Relaxed point defects in BaSAc4P4 (I4/m)

Each is one defect in a periodic cell, named by the atoms that it adds and removes. Nearby atoms may have rearranged, and its site needn't be the most stable one. Unless it was free, the lattice is the bulk crystal's, which may come from another functional.

Ac in place of one P atom (Ac21Ba5P19S5, charge +3, atomic moments summing to 0.3 μB), loosely relaxed in r2SCAN:
50
Lattice="0 10.0323 0 -10.0323 0 0 -5.0162 5.0162 15.7918" pbc="T T T"
Ac -5.769 0.318 0.869
P -4.183 1.857 2.926
P -6.138 8.285 2.944
Ba -5.085 4.997 3.135
P -1.966 6.083 3.115
Ac -9.047 7.046 3.113
Ac -1.097 3.117 3.165
P -8.19 4.016 3.168
Ac -3.009 8.98 3.193
S -10.136 10.089 3.165
Ac -7.343 1.179 3.651
P -11.148 3.141 6.281
S -5.064 5.067 6.279
Ac -2.035 6.082 6.296
P -9.01 7.002 6.271
Ac -6.094 8.066 6.33
P -3.18 9.014 6.283
Ac -4.02 12.04 6.336
Ac -8.133 4.094 6.378
Ba -10.144 10.052 6.365
P -6.989 11.153 6.456
Ac -11.101 3.069 9.447
Ac -9.008 7.027 9.444
P -6.092 8.157 9.425
Ac -3.068 9.042 9.436
P -3.976 11.966 9.436
P -8.173 3.997 9.476
Ba -5.058 5.027 9.455
P -11.971 6.105 9.464
S -10.072 10.071 9.457
Ac -7.023 11.107 9.534
Ac -12.025 6.095 12.477
Ac -5.971 8.09 12.525
Ba -10 9.992 12.532
S -4.985 5.053 12.628
P -8.969 6.932 12.609
P -13.094 8.994 12.632
Ac -4.006 12.039 12.583
Ac -8.087 14.026 12.614
P -6.926 11.112 12.652
P -11.108 13.194 12.677
Ac -8.487 7.234 15.589
Ac -11.02 12.381 15.572
S -9.885 9.823 15.738
P -5.841 8.162 15.764
Ac -13.033 8.973 15.772
Ac -6.93 11.08 15.763
P -13.985 11.859 15.759
P -8.254 14.068 15.769
Ba -15.011 14.996 15.761

Ac in place of one P atom (Ac21Ba5P19S5, charge +5, atomic moments summing to 0.3 μB), relaxed in r2SCAN:
50
Lattice="0 10.0323 0 -10.0323 0 0 -5.0162 5.0162 15.7918" pbc="T T T"
Ac -5.774 10.32 0.919
P -4.278 1.86 2.855
P -6.186 8.278 2.897
P -8.192 3.982 3.144
P -1.979 6.102 3.095
S -10.142 10.081 3.137
Ac -1.087 3.125 3.187
Ba -5.074 5.007 3.167
Ac -9.047 7.021 3.153
Ac -3.026 8.987 3.229
Ac -7.348 11.192 3.731
P -11.151 3.144 6.257
S -5.061 5.056 6.28
Ac -2.041 6.085 6.319
P -9.007 6.999 6.256
P -3.19 9.025 6.263
Ac -8.131 4.097 6.408
Ac -6.094 8.061 6.372
Ba -10.15 10.053 6.376
Ac -4.022 12.056 6.39
P -6.985 11.151 6.497
Ac -11.097 3.068 9.435
Ac -9.011 7.035 9.422
P -6.089 8.17 9.434
Ac -3.057 9.048 9.43
S -10.07 10.072 9.446
P -8.175 4.006 9.485
Ba -5.056 5.04 9.454
P -11.967 6.113 9.456
Ac -7.035 11.113 9.544
P -3.983 11.974 9.454
Ac -12.026 6.094 12.436
Ac -5.956 8.096 12.489
Ba -9.992 9.982 12.488
Ac -8.086 4.007 12.573
S -4.992 5.067 12.649
P -8.97 6.939 12.61
Ac -3.996 12.052 12.562
P -13.087 9.008 12.661
P -6.938 11.123 12.699
P -11.109 13.196 12.687
Ac -8.4 7.211 15.522
Ac -10.952 12.272 15.499
S -9.92 9.688 15.741
P -5.824 8.197 15.766
Ac -13.054 9.008 15.771
Ac -6.854 11.12 15.767
P -13.916 11.947 15.768
P -8.31 14.053 15.771
Ba -5.022 14.999 15.761

Ac in place of one Ba atom (Ac41Ba9P40S10, charge +1), relaxed in r2SCAN:
100
Lattice="10.0323 10.0323 6.3167 -10.0323 0 12.6334 15.0485 -5.0162 3.1584" pbc="T T T"
Ac -0.001 0 0
S 0 0.004 3.047
P 6.065 1.905 3.148
Ac 11.061 -3.03 3.157
Ac 6.987 -1.041 3.157
Ac 3.053 1.039 3.17
Ba 5.016 5.016 3.158
P 11.09 -3.101 6.318
Ac 3.98 -1.978 6.32
Ac 14.008 -1.956 6.328
P 6.928 -1.054 6.315
P 16.958 -1.057 6.319
Ba -0.001 0.002 6.291
Ba 10.034 0.005 6.318
P 3.103 1.058 6.315
P 13.136 1.066 6.307
Ac 6.055 1.971 6.319
Ac 16.089 1.975 6.321
P 8.983 3.117 6.313
Ac 1.975 3.984 6.318
Ac 12.003 3.984 6.315
S 5.022 5.032 6.317
S 15.033 5.019 6.32
Ac 8.047 6.048 6.317
P 11.044 7.036 6.313
P 8.116 -3.965 9.479
Ac 11.067 -3.041 9.472
P 3.964 -1.917 9.482
P 13.993 -1.911 9.472
Ac -3.045 -1.04 9.47
Ac 6.993 -1.037 9.477
S -0.004 -0.001 9.455
S 10.038 0.004 9.475
Ac 3.04 1.034 9.471
Ac 13.08 1.044 9.474
P -3.972 1.906 9.486
P 6.07 1.909 9.47
P 16.122 1.919 9.476
Ac -1.042 3.041 9.473
Ac 8.995 3.045 9.476
Ac 19.037 3.049 9.476
P 1.907 3.955 9.483
P 11.946 3.968 9.462
P 22.088 4.006 9.475
Ba 5.016 5.015 9.477
Ba 15.055 5.017 9.484
P 8.122 6.076 9.473
P 18.165 6.066 9.476
Ac 11.072 6.98 9.487
P 13.994 8.12 9.479
Ac 6.978 8.995 9.488
Ac 8.069 -3.979 12.62
P 1.053 -3.104 12.629
Ac 3.976 -1.965 12.621
P -3.118 -1.051 12.632
P 6.925 -1.061 12.635
Ba -0.008 -0.001 12.624
Ba 10.032 0.001 12.631
P -7.04 1.009 12.633
P 3.101 1.047 12.646
P 13.14 1.061 12.625
Ac -3.99 1.967 12.632
Ac 6.053 1.97 12.632
Ac 16.089 1.974 12.634
P -1.074 3.096 12.632
P 8.977 3.106 12.638
P 19.019 3.109 12.622
Ac 1.967 3.971 12.634
Ac 12.008 3.981 12.637
S 5.009 5.011 12.633
Ac 8.054 6.053 12.63
Ac 18.092 6.055 12.638
P 1.055 6.926 12.635
P 11.084 6.932 12.626
Ac 3.98 8.056 12.635
P 6.931 8.981 12.629
S 15.051 5.016 12.653
P 4.004 -2.021 15.795
Ac 7.001 -1.032 15.791
S 0.015 -0.004 15.788
S 10.025 -0.017 15.791
Ac 3.044 1.031 15.793
Ac 13.073 1.032 15.79
P 6.064 1.898 15.795
Ac -1.041 3.04 15.787
Ac 8.992 3.045 15.789
P 1.911 3.949 15.801
P 11.945 3.958 15.793
Ba 5.014 5.011 15.79
Ba 15.048 5.013 15.817
P -1.911 6.072 15.789
P 8.119 6.069 15.793
Ac 1.04 6.972 15.779
Ac 11.068 6.993 15.788
P 3.958 8.117 15.79
Ac 11.995 3.976 18.938
P 8.982 3.11 18.96
Ac 8.06 6.057 18.951
Ac 3.986 8.045 18.951
S 15.048 5.012 19.061

P in place of one S atom (Ac40Ba10P41S9, charge -1), relaxed in r2SCAN:
100
Lattice="10.0323 10.0323 6.3167 -10.0323 0 12.6334 15.0485 -5.0162 3.1584" pbc="T T T"
Ac 11.077 -3.047 3.162
Ac 6.985 -1.032 3.159
P 0.002 0.001 3.158
S 10.04 -0.001 3.162
Ac 2.982 1.023 3.157
P 6.085 1.913 3.157
Ba 5.016 5.012 3.159
P 11.067 -3.096 6.313
Ac 3.975 -1.967 6.311
Ac 14.03 -2.032 6.318
P 6.926 -1.055 6.318
P 16.97 -1.031 6.315
Ba 0.002 0 6.323
Ba 10.04 0.001 6.319
P 3.119 1.063 6.335
P 13.139 1.069 6.312
Ac 6.053 1.972 6.31
Ac 16.084 1.968 6.318
P 8.978 3.11 6.318
Ac 1.969 3.973 6.313
Ac 12.007 3.984 6.325
S 5.018 5.017 6.316
Ac 8.066 6.061 6.32
P 11.093 6.919 6.294
P 8.124 -3.958 9.473
Ac 11.077 -3.048 9.47
P 3.963 -1.91 9.474
P 13.989 -1.901 9.495
Ac -3.041 -1.036 9.474
Ac 6.992 -1.035 9.471
S 0.001 0.001 9.494
S 10.031 -0.007 9.477
Ac 3.046 1.04 9.474
Ac 13.077 1.034 9.465
P -3.959 1.912 9.471
P 6.075 1.91 9.477
P 16.106 1.909 9.473
Ac -1.038 3.044 9.475
Ac 19.031 3.046 9.481
Ac 9.001 3.051 9.472
P 11.946 3.949 9.478
P 1.911 3.962 9.474
P 21.965 3.955 9.456
Ba 5.02 5.024 9.472
Ba 15.044 5.019 9.472
P 8.115 6.05 9.476
P 18.159 6.074 9.472
Ac 11.055 7.051 9.473
P 14.018 8.116 9.477
Ac 7.054 9.012 9.475
Ac 8.061 -3.978 12.632
P 1.055 -3.105 12.632
Ac 3.979 -1.971 12.633
P -3.105 -1.057 12.632
P 6.929 -1.053 12.631
Ba 0.001 0.001 12.64
Ba 10.034 0.002 12.634
P -6.913 1.065 12.612
P 3.107 1.06 12.631
P 13.138 1.058 12.637
Ac -3.98 1.972 12.641
Ac 6.054 1.975 12.632
Ac 16.087 1.975 12.63
P -1.052 3.108 12.635
P 8.975 3.107 12.636
P 18.998 3.106 12.634
Ac 1.975 3.978 12.634
Ac 12.005 3.983 12.623
S 5.018 5.016 12.631
S 15.044 5.019 12.628
Ac 8.066 6.061 12.629
Ac 18.099 6.051 12.63
P 1.054 6.925 12.629
Ac 3.982 8.062 12.624
P 11.093 6.917 12.653
P 6.915 8.969 12.653
Ba 5.017 -5.014 15.785
P 3.96 -1.898 15.772
Ac 6.986 -1.043 15.795
S 10.033 0.001 15.791
Ac 3.046 1.035 15.8
Ac 13.076 1.039 15.789
P 6.076 1.911 15.787
Ac -1.036 3.042 15.793
Ac 8.997 3.043 15.791
P 1.914 3.96 15.786
P 11.943 3.958 15.792
Ba 5.017 5.015 15.789
Ba 15.05 5.017 15.783
P -1.909 6.071 15.791
P 8.122 6.071 15.792
Ac 1.04 6.99 15.789
Ac 11.072 6.989 15.79
P 3.962 8.122 15.793
P 8.978 3.109 18.946
Ac 12.007 3.977 18.949
S 5.021 5.025 18.946
S 15.05 5.018 18.93
Ac 8.059 6.054 18.952
Ac 3.974 8.066 18.954
